Relaxed structures from a DFT study of an adlayer of C6H6 on Ru/Si-terminated CsCl-type RuSi(110)

They can include metastable forms and reference structures, such as a clean host or a free molecule. Learned potentials proposed many of the starting structures, and made any amorphous part.

A slab (C24H24Ru56Si56), relaxed in rev-vdW-DF2 with the first 56 atoms held:
160
Lattice="14.3579 0 0 -4.786 11.8446 0 0 0 25" pbc="T T F"
Si 3.59 0 6
Si 10.768 0 6
Ru 1.196 0.846 6
Ru 8.375 0.846 6
Si 5.982 1.692 6
Si 13.161 1.692 6
Ru 3.59 2.538 6
Ru 10.768 2.538 6
Si 1.196 3.384 6
Si 8.375 3.384 6
Ru -1.196 4.23 6
Ru 5.982 4.23 6
Si 3.59 5.076 6
Si 10.768 5.076 6
Ru 1.196 5.922 6
Ru 8.375 5.922 6
Si -1.196 6.768 6
Si 5.982 6.768 6
Ru 3.59 7.614 6
Ru 10.768 7.614 6
Si 1.197 8.46 6
Si 8.375 8.46 6
Ru -1.196 9.306 6
Ru 5.982 9.306 6
Si -3.59 10.152 6
Si 3.59 10.152 6
Ru 1.197 10.999 6
Ru 8.375 10.999 6
Si 0 0 8.072
Si 7.179 0 8.072
Ru 4.786 0.846 8.072
Ru 11.965 0.846 8.072
Si 2.393 1.692 8.072
Si 9.572 1.692 8.072
Ru 0 2.538 8.072
Ru 7.179 2.538 8.072
Si 4.786 3.384 8.072
Si 11.965 3.384 8.072
Ru 2.393 4.23 8.072
Ru 9.572 4.23 8.072
Si 0 5.076 8.072
Si 7.179 5.076 8.072
Ru -2.393 5.922 8.072
Ru 4.786 5.922 8.072
Si 2.393 6.768 8.072
Si 9.572 6.768 8.072
Ru 0 7.614 8.072
Ru 7.179 7.614 8.072
Si -2.393 8.46 8.072
Si 4.786 8.46 8.072
Ru 2.393 9.306 8.072
Ru 9.572 9.306 8.072
Si 0 10.152 8.072
Si 7.179 10.152 8.072
Ru -2.393 10.999 8.072
Ru 4.786 10.999 8.072
Ru 1.196 0.846 10.066
Ru 8.375 0.846 10.066
Ru 3.617 2.539 10.08
Ru 10.796 2.539 10.08
Ru -1.223 4.282 10.124
Ru 5.956 4.282 10.124
Ru 1.18 5.967 10.124
Ru 8.359 5.967 10.124
Ru 3.604 7.575 10.128
Ru 10.783 7.575 10.128
Ru -1.173 9.249 10.127
Ru 6.006 9.249 10.127
Ru 1.17 11.002 10.076
Ru 8.349 11.002 10.077
Si 3.588 0.016 10.181
Si 10.767 0.016 10.181
Si 5.984 1.677 10.183
Si 13.162 1.678 10.183
Si 1.208 3.362 10.156
Si 8.387 3.362 10.157
Si 3.591 5.069 10.214
Si 10.77 5.069 10.214
Si 1.197 8.464 10.208
Si 8.376 8.464 10.208
Si -3.601 10.166 10.16
Si 3.578 10.166 10.16
Si -1.202 6.772 10.262
Si 5.977 6.772 10.262
Ru 4.785 0.846 12.135
Ru 11.964 0.846 12.135
Ru 0.005 2.527 12.099
Ru 7.184 2.526 12.1
Ru 2.381 4.177 12.11
Ru 9.56 4.178 12.11
Ru 2.395 9.357 12.108
Ru 9.574 9.357 12.108
Ru -2.393 11.002 12.095
Ru 4.786 11.002 12.095
Si 0.043 5 12.151
Si 7.222 5 12.151
Si 2.398 6.772 12.214
Si 9.577 6.772 12.214
Si -2.419 8.516 12.221
Si 4.76 8.515 12.221
Si -0.003 10.165 12.22
Si 7.176 10.165 12.22
Si 0.031 0.021 12.325
Si 7.21 0.021 12.326
Si 2.366 1.665 12.342
Si 9.545 1.665 12.342
Si 4.781 3.36 12.251
Si 11.96 3.361 12.25
Ru -2.389 5.951 12.312
Ru 4.79 5.95 12.312
Ru -0.009 7.574 12.313
Ru 7.17 7.574 12.313
C -1.419 5.824 14.45
C 5.76 5.823 14.45
C -0.235 6.68 14.465
C 6.944 6.679 14.465
H -1.27 4.758 14.63
H 5.908 4.757 14.631
H 0.725 6.201 14.667
H 7.904 6.199 14.667
C 4.488 6.395 14.702
C 11.667 6.395 14.702
C -0.387 8.066 14.716
C 6.792 8.065 14.716
H 3.649 5.729 14.915
H 10.829 5.729 14.915
H 0.501 8.663 14.931
H 7.681 8.662 14.931
C -2.784 7.775 15.08
C 4.396 7.775 15.08
C -1.673 8.583 15.082
C 5.507 8.582 15.081
H 0.081 11.26 15.211
H 7.244 11.277 15.205
H 3.424 8.184 15.364
H 10.602 8.183 15.364
H -1.763 9.633 15.366
H 5.418 9.632 15.365
H 3.091 1.129 15.509
H 10.262 1.152 15.515
C 5.123 0.402 15.602
C 12.292 0.416 15.599
H -4.745 11.804 15.75
C 4.125 1.363 15.773
C 11.298 1.381 15.777
H 2.445 11.8 15.761
C 6.451 0.704 15.914
C 13.622 0.712 15.908
C 4.453 2.628 16.265
C 11.634 2.643 16.272
C -0.4 1.974 16.397
C 6.78 1.97 16.4
H 3.672 3.38 16.4
H 10.856 3.398 16.412
H 0.64 2.209 16.633
H 7.818 2.21 16.639
C 5.78 2.93 16.582
C 12.963 2.938 16.585
H -1.132 3.921 16.98
H 6.037 3.916 16.975

A slab (C24H24Ru56Si56), relaxed in rev-vdW-DF2 with the first 56 atoms held:
160
Lattice="14.3579 0 0 -4.786 11.8446 0 0 0 25" pbc="T T F"
Si 3.59 0 6
Si 10.768 0 6
Ru 1.196 0.846 6
Ru 8.375 0.846 6
Si 5.982 1.692 6
Si 13.161 1.692 6
Ru 3.59 2.538 6
Ru 10.768 2.538 6
Si 1.196 3.384 6
Si 8.375 3.384 6
Ru -1.196 4.23 6
Ru 5.982 4.23 6
Si 3.59 5.076 6
Si 10.768 5.076 6
Ru 1.196 5.922 6
Ru 8.375 5.922 6
Si -1.196 6.768 6
Si 5.982 6.768 6
Ru 3.59 7.614 6
Ru 10.768 7.614 6
Si 1.197 8.46 6
Si 8.375 8.46 6
Ru -1.196 9.306 6
Ru 5.982 9.306 6
Si -3.59 10.152 6
Si 3.59 10.152 6
Ru 1.197 10.999 6
Ru 8.375 10.999 6
Si 0 0 8.072
Si 7.179 0 8.072
Ru 4.786 0.846 8.072
Ru 11.965 0.846 8.072
Si 2.393 1.692 8.072
Si 9.572 1.692 8.072
Ru 0 2.538 8.072
Ru 7.179 2.538 8.072
Si 4.786 3.384 8.072
Si 11.965 3.384 8.072
Ru 2.393 4.23 8.072
Ru 9.572 4.23 8.072
Si 0 5.076 8.072
Si 7.179 5.076 8.072
Ru -2.393 5.922 8.072
Ru 4.786 5.922 8.072
Si 2.393 6.768 8.072
Si 9.572 6.768 8.072
Ru 0 7.614 8.072
Ru 7.179 7.614 8.072
Si -2.393 8.46 8.072
Si 4.786 8.46 8.072
Ru 2.393 9.306 8.072
Ru 9.572 9.306 8.072
Si 0 10.152 8.072
Si 7.179 10.152 8.072
Ru -2.393 10.999 8.072
Ru 4.786 10.999 8.072
Ru 1.182 0.846 10.079
Ru 8.367 0.844 10.085
Ru 3.589 2.539 10.064
Ru 10.77 2.538 10.081
Ru -1.189 4.237 10.089
Ru 5.999 4.229 10.08
Ru 8.38 5.936 10.09
Ru 1.169 5.955 10.121
Ru 10.773 7.627 10.088
Ru 3.56 7.658 10.125
Ru -1.167 9.265 10.126
Ru 5.973 9.291 10.094
Ru 1.222 10.96 10.124
Ru 8.365 10.985 10.089
Si 3.578 0.013 10.174
Si 10.769 0.002 10.171
Si 5.984 1.703 10.177
Si 13.158 1.694 10.184
Si 1.197 3.373 10.177
Si 8.381 3.383 10.185
Si 3.604 5.056 10.172
Si 10.77 5.073 10.172
Si -1.2 6.761 10.214
Si 5.993 6.767 10.182
Si 8.372 8.462 10.194
Si -3.601 10.153 10.178
Si 3.595 10.158 10.215
Si 1.193 8.466 10.261
Ru 11.965 0.849 12.117
Ru 4.785 0.87 12.101
Ru -0.001 2.54 12.124
Ru 7.181 2.536 12.126
Ru 2.397 4.199 12.108
Ru 9.578 4.229 12.117
Ru 4.799 5.913 12.109
Ru 11.938 5.911 12.125
Si 2.442 6.689 12.139
Ru 7.178 7.606 12.142
Ru 9.575 9.315 12.134
Ru -2.407 11.001 12.105
Ru 4.813 11.022 12.123
Si 7.193 0.027 12.245
Si -2.407 8.459 12.239
Si 4.806 8.47 12.246
Si -0.036 10.206 12.203
Si -0.002 0.008 12.298
Si 2.386 1.673 12.297
Si 9.583 1.711 12.298
Si 4.796 3.397 12.311
Si 11.956 3.373 12.309
Si -0.022 5.041 12.258
Si 7.178 5.059 12.29
Si 9.564 6.758 12.257
Ru 0.032 7.612 12.304
Ru 2.369 9.309 12.307
Si 7.197 10.166 12.293
C 0.966 7.518 14.456
C 2.16 8.359 14.456
H 3.116 7.867 14.644
H 1.106 6.453 14.653
C -0.298 8.11 14.7
C 2.029 9.748 14.7
H -1.149 7.461 14.916
H 2.926 10.331 14.92
C -0.373 9.495 15.06
C 0.75 10.286 15.06
H 7.229 6.439 15.323
H -1.34 9.922 15.333
H 0.678 11.34 15.337
H 12.101 1.091 15.406
H 4.994 2.139 15.44
H 9.682 6.865 15.377
H 2.508 2.142 15.535
C 7.605 7.452 15.482
C 8.982 7.693 15.516
H 9.669 0.579 15.579
H 5.634 8.327 15.611
C 6.71 8.513 15.646
C 11.393 1.878 15.677
C 9.461 8.992 15.691
H 10.536 9.183 15.698
C 10.029 1.592 15.772
C 3.066 3.04 15.809
C 4.461 3.038 15.759
H 12.914 3.405 15.797
C 7.189 9.81 15.841
C 11.849 3.18 15.892
C 8.563 10.051 15.857
H 6.265 4.192 16.03
H 6.487 10.636 15.973
H 8.941 11.067 15.992
H 8.054 2.382 16.141
C 9.121 2.606 16.08
C 5.174 4.192 16.087
H 1.292 4.194 16.235
C 2.384 4.195 16.196
C 10.941 4.194 16.203
C 9.578 3.908 16.297
H 11.3 5.213 16.37
H 8.87 4.703 16.541
C 3.098 5.345 16.54
C 4.493 5.345 16.483
H 5.051 6.241 16.761
H 2.566 6.244 16.86

A slab (C24H24Ru56Si56), relaxed in rev-vdW-DF2 with the first 56 atoms held:
160
Lattice="14.3579 0 0 -4.786 11.8446 0 0 0 25" pbc="T T F"
Si 3.59 0 6
Si 10.768 0 6
Ru 1.196 0.846 6
Ru 8.375 0.846 6
Si 5.982 1.692 6
Si 13.161 1.692 6
Ru 3.59 2.538 6
Ru 10.768 2.538 6
Si 1.196 3.384 6
Si 8.375 3.384 6
Ru -1.196 4.23 6
Ru 5.982 4.23 6
Si 3.59 5.076 6
Si 10.768 5.076 6
Ru 1.196 5.922 6
Ru 8.375 5.922 6
Si -1.196 6.768 6
Si 5.982 6.768 6
Ru 3.59 7.614 6
Ru 10.768 7.614 6
Si 1.197 8.46 6
Si 8.375 8.46 6
Ru -1.196 9.306 6
Ru 5.982 9.306 6
Si -3.59 10.152 6
Si 3.59 10.152 6
Ru 1.197 10.999 6
Ru 8.375 10.999 6
Si 0 0 8.072
Si 7.179 0 8.072
Ru 4.786 0.846 8.072
Ru 11.965 0.846 8.072
Si 2.393 1.692 8.072
Si 9.572 1.692 8.072
Ru 0 2.538 8.072
Ru 7.179 2.538 8.072
Si 4.786 3.384 8.072
Si 11.965 3.384 8.072
Ru 2.393 4.23 8.072
Ru 9.572 4.23 8.072
Si 0 5.076 8.072
Si 7.179 5.076 8.072
Ru -2.393 5.922 8.072
Ru 4.786 5.922 8.072
Si 2.393 6.768 8.072
Si 9.572 6.768 8.072
Ru 0 7.614 8.072
Ru 7.179 7.614 8.072
Si -2.393 8.46 8.072
Si 4.786 8.46 8.072
Ru 2.393 9.306 8.072
Ru 9.572 9.306 8.072
Si 0 10.152 8.072
Si 7.179 10.152 8.072
Ru -2.393 10.999 8.072
Ru 4.786 10.999 8.072
Ru 1.203 0.841 10.1
Ru 8.416 0.791 10.119
Ru 10.783 2.506 10.125
Ru 3.537 2.585 10.14
Ru -1.23 4.235 10.065
Ru 5.94 4.267 10.112
Ru 1.237 5.914 10.076
Ru 8.369 5.911 10.06
Ru 3.641 7.589 10.131
Ru 10.797 7.566 10.1
Ru -1.212 9.307 10.084
Ru 5.964 9.332 10.123
Ru 1.197 11.002 10.067
Ru 8.347 11.059 10.121
Si 5.975 1.679 10.158
Si 13.174 1.709 10.199
Si 1.169 3.425 10.219
Si 8.367 3.39 10.159
Si 10.753 5.074 10.191
Si -1.169 6.746 10.227
Si 5.998 6.765 10.207
Si 8.403 8.443 10.153
Si 1.188 8.474 10.153
Si 3.592 10.15 10.205
Si -3.582 10.16 10.181
Si -1.197 11.825 10.186
Si 10.773 0.008 10.259
Si 3.583 5.079 10.259
Ru 4.787 0.842 12.1
Ru 0.023 2.544 12.137
Ru 7.175 2.522 12.075
Ru 9.536 4.242 12.105
Ru 0.019 7.641 12.119
Ru 7.244 7.6 12.11
Ru 2.37 9.319 12.108
Ru 9.574 9.31 12.089
Si 7.235 10.09 12.147
Ru -2.385 10.983 12.145
Si 7.165 0.007 12.24
Si 2.402 1.677 12.228
Si 9.526 1.731 12.212
Si 4.813 3.338 12.206
Si 11.972 3.404 12.178
Si 7.181 5.055 12.227
Ru -2.364 5.889 12.22
Si 2.311 6.816 12.154
Si 4.796 8.449 12.218
Si -2.414 8.456 12.233
Si 0.018 0.009 12.258
Ru 11.935 0.875 12.304
Ru 2.386 4.301 12.332
Ru 4.787 5.911 12.302
Si 9.646 6.805 12.311
Si 0 10.14 12.315
Ru 4.842 10.983 12.304
Si 0.033 5.141 12.86
H -1.045 3.803 14.443
C -2.001 5.747 14.376
C 3.938 6.034 14.448
C 2.721 5.226 14.461
H -1.685 6.804 14.513
C 5.775 10.901 14.458
C 6.946 11.772 14.461
C -0.762 4.881 14.623
C 11.562 1.311 14.705
C 2.811 3.829 14.701
C 5.187 5.403 14.67
H 1.801 5.753 14.719
H 3.828 7.098 14.669
H 5.941 9.84 14.656
H 7.917 11.31 14.652
C 4.495 11.459 14.695
H 12.438 1.917 14.941
H 6.06 6.023 14.883
H 3.659 10.788 14.905
H 1.903 3.277 14.952
C 4.078 3.259 15.048
C 5.225 4.016 15.031
C 9.167 0.996 15.058
C 10.268 1.817 15.06
H 10.239 5.628 15.137
H 8.186 1.392 15.329
H 4.123 2.209 15.337
H 10.18 2.868 15.343
H 6.183 3.566 15.295
H 2.706 0.356 15.378
C 11.294 5.457 15.375
H 5.199 0.225 15.498
C -1.59 11.259 15.637
C -0.196 11.187 15.71
H -3.451 10.175 15.809
C -2.363 10.122 15.882
C -0.321 4.948 16.049
C 0.423 9.976 16.02
H 1.513 9.914 16.06
C -1.742 8.912 16.202
H 0.722 4.817 16.345
C -0.349 8.839 16.266
H -2.345 8.023 16.399
H 0.13 7.886 16.502
C 11.667 5.117 16.639
C -1.289 5.031 16.999
H 10.913 4.969 17.416
H -1.019 5.008 18.058

A slab (C24H24Ru56Si56), relaxed in rev-vdW-DF2 with the first 56 atoms held:
160
Lattice="14.3579 0 0 -4.786 11.8446 0 0 0 25" pbc="T T F"
Si 3.59 0 6
Si 10.768 0 6
Ru 1.196 0.846 6
Ru 8.375 0.846 6
Si 5.982 1.692 6
Si 13.161 1.692 6
Ru 3.59 2.538 6
Ru 10.768 2.538 6
Si 1.196 3.384 6
Si 8.375 3.384 6
Ru -1.196 4.23 6
Ru 5.982 4.23 6
Si 3.59 5.076 6
Si 10.768 5.076 6
Ru 1.196 5.922 6
Ru 8.375 5.922 6
Si -1.196 6.768 6
Si 5.982 6.768 6
Ru 3.59 7.614 6
Ru 10.768 7.614 6
Si 1.197 8.46 6
Si 8.375 8.46 6
Ru -1.196 9.306 6
Ru 5.982 9.306 6
Si -3.59 10.152 6
Si 3.59 10.152 6
Ru 1.197 10.999 6
Ru 8.375 10.999 6
Si 0 0 8.072
Si 7.179 0 8.072
Ru 4.786 0.846 8.072
Ru 11.965 0.846 8.072
Si 2.393 1.692 8.072
Si 9.572 1.692 8.072
Ru 0 2.538 8.072
Ru 7.179 2.538 8.072
Si 4.786 3.384 8.072
Si 11.965 3.384 8.072
Ru 2.393 4.23 8.072
Ru 9.572 4.23 8.072
Si 0 5.076 8.072
Si 7.179 5.076 8.072
Ru -2.393 5.922 8.072
Ru 4.786 5.922 8.072
Si 2.393 6.768 8.072
Si 9.572 6.768 8.072
Ru 0 7.614 8.072
Ru 7.179 7.614 8.072
Si -2.393 8.46 8.072
Si 4.786 8.46 8.072
Ru 2.393 9.306 8.072
Ru 9.572 9.306 8.072
Si 0 10.152 8.072
Si 7.179 10.152 8.072
Ru -2.393 10.999 8.072
Ru 4.786 10.999 8.072
Ru 1.207 0.841 10.094
Ru 8.414 0.8 10.107
Ru 10.791 2.531 10.104
Ru 3.557 2.569 10.126
Ru -1.185 4.23 10.091
Ru 5.946 4.273 10.122
Ru 1.224 5.888 10.125
Ru 8.363 5.908 10.076
Ru 3.615 7.585 10.129
Ru 10.768 7.601 10.084
Ru -1.209 9.321 10.082
Ru 5.961 9.325 10.101
Ru 1.2 11.001 10.069
Ru 8.35 11.049 10.106
Si 5.997 1.672 10.161
Si 13.186 1.712 10.165
Si 1.192 3.379 10.212
Si 8.383 3.391 10.175
Si 10.768 5.08 10.189
Si -1.205 6.77 10.172
Si 5.987 6.769 10.211
Si 1.183 8.473 10.178
Si 8.382 8.456 10.16
Si 3.567 10.14 10.167
Si -3.588 10.157 10.187
Si -1.198 11.832 10.19
Si 3.583 5.083 10.258
Si 5.986 11.843 10.251
Ru 4.809 0.831 12.109
Ru -0.011 2.505 12.129
Ru 7.186 2.521 12.091
Si 4.831 3.317 12.147
Ru 9.567 4.264 12.127
Ru -2.376 5.913 12.126
Ru -0.031 7.623 12.102
Ru 7.226 7.609 12.113
Ru 2.391 9.337 12.107
Ru 9.565 9.309 12.101
Ru -2.403 10.989 12.145
Ru 11.914 0.876 12.246
Si 2.399 1.666 12.229
Si 9.55 1.749 12.195
Si 7.189 5.074 12.249
Si 2.342 6.821 12.198
Si 4.814 8.478 12.245
Si 7.216 10.109 12.22
Si 7.21 0.021 12.337
Si 11.963 3.39 12.294
Ru 2.403 4.245 12.3
Si -0.021 5.077 12.253
Ru 4.755 5.926 12.303
Si 9.625 6.807 12.315
Si -2.423 8.435 12.319
Si -0.006 10.144 12.253
Ru 4.842 10.969 12.259
Si 9.526 11.813 12.31
C 11.492 0.261 14.3
C 5.28 11.598 14.308
C 4.529 5.012 14.446
H 7.36 11.211 14.444
H 9.399 0.637 14.455
C 3.346 4.155 14.452
H 3.499 3.093 14.654
H 5.491 4.542 14.656
C 2.074 4.729 14.691
C 4.378 6.402 14.679
H 1.233 4.071 14.919
H 5.267 6.993 14.909
C 1.977 6.116 15.042
C 3.089 6.923 15.035
H 2.775 0.651 15.311
H 10.429 3.721 15.308
H 9.985 6.166 15.313
H 1.003 6.526 15.315
H 2.999 7.977 15.309
H -0.859 10.297 15.33
C 11.722 1.098 15.521
H 12.367 1.982 15.514
H 4.412 9.886 15.535
C -1.931 10.35 15.532
C 5.078 10.753 15.53
C -2.582 11.588 15.52
C 9.484 4.104 15.702
C 9.236 5.478 15.712
H 0.324 0.784 15.782
H -2.145 8.219 15.819
C -2.652 9.187 15.812
C -3.951 11.662 15.79
C 10.338 9.262 16.073
C 9.687 10.499 16.064
H 8.727 2.142 16.185
C 8.527 3.215 16.197
C 8.03 5.967 16.22
H 7.828 7.041 16.22
H 9.776 8.354 16.296
H 8.617 10.558 16.277
C 11.204 0.607 16.68
C 7.325 3.703 16.71
C 7.079 5.079 16.728
C 5.633 11.224 16.68
H 6.578 3.009 17.103
H 6.141 5.46 17.137
H 11.398 1.108 17.632
H 5.45 10.716 17.631

A slab (C30H30Ru56Si56), relaxed in rev-vdW-DF2 with the first 56 atoms held:
172
Lattice="14.3579 0 0 -4.786 11.8446 0 0 0 25" pbc="T T F"
Si 3.59 0 6
Si 10.768 0 6
Ru 1.196 0.846 6
Ru 8.375 0.846 6
Si 5.982 1.692 6
Si 13.161 1.692 6
Ru 3.59 2.538 6
Ru 10.768 2.538 6
Si 1.196 3.384 6
Si 8.375 3.384 6
Ru -1.196 4.23 6
Ru 5.982 4.23 6
Si 3.59 5.076 6
Si 10.768 5.076 6
Ru 1.196 5.922 6
Ru 8.375 5.922 6
Si -1.196 6.768 6
Si 5.982 6.768 6
Ru 3.59 7.614 6
Ru 10.768 7.614 6
Si 1.197 8.46 6
Si 8.375 8.46 6
Ru -1.196 9.306 6
Ru 5.982 9.306 6
Si -3.59 10.152 6
Si 3.59 10.152 6
Ru 1.197 10.999 6
Ru 8.375 10.999 6
Si 0 0 8.072
Si 7.179 0 8.072
Ru 4.786 0.846 8.072
Ru 11.965 0.846 8.072
Si 2.393 1.692 8.072
Si 9.572 1.692 8.072
Ru 0 2.538 8.072
Ru 7.179 2.538 8.072
Si 4.786 3.384 8.072
Si 11.965 3.384 8.072
Ru 2.393 4.23 8.072
Ru 9.572 4.23 8.072
Si 0 5.076 8.072
Si 7.179 5.076 8.072
Ru -2.393 5.922 8.072
Ru 4.786 5.922 8.072
Si 2.393 6.768 8.072
Si 9.572 6.768 8.072
Ru 0 7.614 8.072
Ru 7.179 7.614 8.072
Si -2.393 8.46 8.072
Si 4.786 8.46 8.072
Ru 2.393 9.306 8.072
Ru 9.572 9.306 8.072
Si 0 10.152 8.072
Si 7.179 10.152 8.072
Ru -2.393 10.999 8.072
Ru 4.786 10.999 8.072
Ru 10.763 2.493 10.05
Ru 8.352 0.837 10.064
Ru 1.185 0.867 10.096
Ru 3.561 2.586 10.136
Ru -1.18 4.232 10.064
Ru 5.961 4.257 10.132
Ru 1.214 5.936 10.094
Ru 8.344 5.961 10.129
Ru 3.634 7.578 10.11
Ru 10.759 7.596 10.078
Ru -1.183 9.255 10.124
Ru 6.01 9.278 10.122
Ru 1.164 10.999 10.085
Ru 8.351 11.012 10.091
Si 3.581 0.007 10.193
Si 5.973 1.686 10.188
Si 13.141 1.702 10.205
Si 1.207 3.386 10.215
Si 8.388 3.372 10.172
Si 10.789 5.061 10.172
Si -1.2 6.78 10.21
Si 1.181 8.47 10.205
Si 8.384 8.474 10.211
Si -3.58 10.154 10.169
Si 3.577 10.174 10.156
Si 5.955 11.833 10.172
Si 3.593 5.065 10.258
Si 5.994 6.762 10.255
Ru 4.778 0.853 12.136
Ru -0.018 2.486 12.145
Ru 7.194 2.52 12.112
Ru 9.627 4.22 12.104
Si -0.075 5.052 12.129
Ru 11.967 5.908 12.128
Si 2.454 6.804 12.146
Ru 2.418 9.332 12.091
Ru 9.621 9.309 12.116
Ru -2.385 10.989 12.122
Ru 4.751 11.03 12.103
Ru 11.98 0.833 12.183
Si 9.62 1.729 12.232
Si 7.254 5.025 12.2
Si 9.597 6.772 12.222
Ru 0.093 7.559 12.238
Si 4.764 8.546 12.165
Si 7.214 10.197 12.245
Si 7.153 0.001 12.307
Si 2.379 1.694 12.304
Si 4.764 3.365 12.255
Ru 2.278 4.307 12.258
Ru 4.835 5.926 12.3
Ru 7.154 7.634 12.302
Si -2.342 8.453 12.299
Si 0.006 10.135 12.293
Si -4.753 11.805 12.272
Si 11.932 3.497 12.742
H -0.503 2.458 14.004
C 1.291 5.181 14.156
C 0.957 6.689 14.166
C 12.073 1.327 14.323
C 12.719 2.704 14.301
H 0.295 4.667 14.261
H 1.927 7.226 14.351
C 5.088 6.771 14.501
C 6.204 7.706 14.47
H 11.009 1.427 14.623
C 5.345 5.405 14.746
H 4.096 7.169 14.718
C 7.519 7.224 14.688
H 5.982 8.757 14.666
H 8.317 7.941 14.889
H 4.501 4.749 14.953
C 7.72 5.852 15.046
C 6.666 4.968 15.067
H 7.928 11.207 15.201
C 12.762 0.451 15.304
H 6.833 3.922 15.332
H 8.726 5.512 15.297
H 3.021 10.653 15.341
C 1.962 4.794 15.439
C 0.15 7.003 15.394
H -0.626 7.77 15.371
H 2.649 3.946 15.472
H -1.892 9.458 15.619
H -3.605 11.251 15.586
C 2.622 1.005 15.739
H 1.858 1.787 15.74
C 12.919 3.302 15.651
C -1.579 10.503 15.677
C -2.547 11.509 15.661
C 4.948 0.328 15.801
H 6.007 0.591 15.848
C 3.977 1.335 15.799
H 4.288 2.382 15.847
H -1.486 4.383 15.803
H 0.53 10.042 15.767
C -0.225 10.831 15.755
H 5.222 11.657 15.914
C 3.68 10.149 16.052
C 13.329 1.014 16.408
H 2.323 8.497 16.394
C 4.921 10.709 16.366
C 1.558 5.401 16.585
C 0.494 6.39 16.555
C 3.294 8.939 16.631
C 13.243 2.441 16.65
H 13.788 0.382 17.173
C 5.776 10.056 17.256
H 1.971 5.089 17.548
H -0.022 6.641 17.486
C 4.154 8.281 17.514
H 6.743 10.499 17.504
H -0.916 2.815 17.657
C 5.395 8.838 17.826
H 3.854 7.327 17.953
H 6.067 8.323 18.515
